Relaxed structures from a DFT study of rutile TiO2; (100) film at +0.5% biaxial strain

They can include metastable forms, forms that only their symmetry keeps from distorting, and reference structures, such as a clean host or a free molecule. Many lattices were held, and may come from another functional. Learned potentials proposed many of the starting structures, and made any amorphous part.

A crystal, started in the rutile structure (TiO2), relaxed in PBEsol while clamped as a (100) film:
{"group": "C2", "cell": {"a": 9.132, "b": 11.816, "c": 6.493, "beta": 134.68}, "sites": [["O", "4c", 0.0543, 0.3746, 0.3067], ["O", "4c", 0.0544, 0.1242, 0.3067], ["O", "4c", 0.055, 0.6246, 0.3074], ["O", "4c", 0.0552, 0.8743, 0.3073], ["O", "4c", 0.2476, 0.2497, 0.1931], ["O", "4c", 0.2476, 0.9994, 0.1933], ["O", "4c", 0.2477, 0.4994, 0.1924], ["O", "4c", 0.2478, 0.7492, 0.193], ["Ti", "4c", 0.2405, 0.2495, 0.4928], ["Ti", "4c", 0.2417, 0.8744, 0.9967], ["Ti", "4c", 0.2447, 0.6246, 0.9866], ["Ti", "4c", 0.248, 0.4995, 0.4887]]}

A crystal, started in the rutile structure (TiO2), relaxed in r2SCAN+rVV10 while clamped as a (100) film:
{"group": "Pnnm", "cell": {"a": 4.555, "b": 4.607, "c": 2.965}, "sites": [["O", "4g", 0.1981, 0.3071, 0.5], ["Ti", "2c", 0, 0.5, 0]]}
